Relaxed structures: Fm-3m YP(100) on Fm-3m Au(100)

1 cell of YP(100) on 2 of Au(100), with [01-1] along [001]; the film is strained by +2.6% and +2.6% in the plane and −0.5% along its normal. The learned potential PET-MAD placed the film on the substrate, for up to three pairs of terminations. DFT then relaxed up to 6 Å on each side of the interface, with the rest of the substrate held and the rest of the film rigid, and the same atoms of each slab alone.

The interface (12 Au, 5 P and 5 Y atoms), relaxed in r2SCAN+rVV10:
22
Lattice="2.9074 2.9074 0 -2.9074 2.9074 0 0 0 38.4" pbc="T T F"
Au -1.451 4.355 7.191
Au 1.456 4.355 7.191
Au 0.001 2.9 9.227
Au 0.001 5.807 9.227
Au -1.447 1.457 11.295
Au -1.447 4.364 11.295
Au 0 0.01 13.348
Au 0.017 2.9 13.329
Au -1.456 1.463 15.359
Au -1.429 4.345 15.391
Au 0.021 2.896 17.305
Au -2.887 2.897 17.659
P -0.715 0.753 19.909
Y -0.745 3.689 19.999
Y -0.686 0.724 22.76
P -0.687 3.632 22.753
P -0.683 0.722 25.564
Y -0.683 3.629 25.564
Y -0.68 0.724 28.398
P -0.684 3.632 28.367
Y -0.68 3.631 31.1
P -0.679 0.724 31.221

The strained slab of Fm-3m YP(100) alone (5 P and 5 Y atoms), relaxed in r2SCAN+rVV10:
10
Lattice="2.9074 2.9074 0 -2.9074 2.9074 0 0 0 25.6" pbc="T T F"
P -0.692 0.735 7.138
Y -0.692 3.642 7.261
Y -0.692 0.734 9.972
P -0.692 3.641 9.992
P -0.693 0.734 12.8
Y -0.693 3.641 12.8
Y -0.689 0.735 15.635
P -0.693 3.643 15.604
Y -0.69 3.642 18.337
P -0.688 0.736 18.458
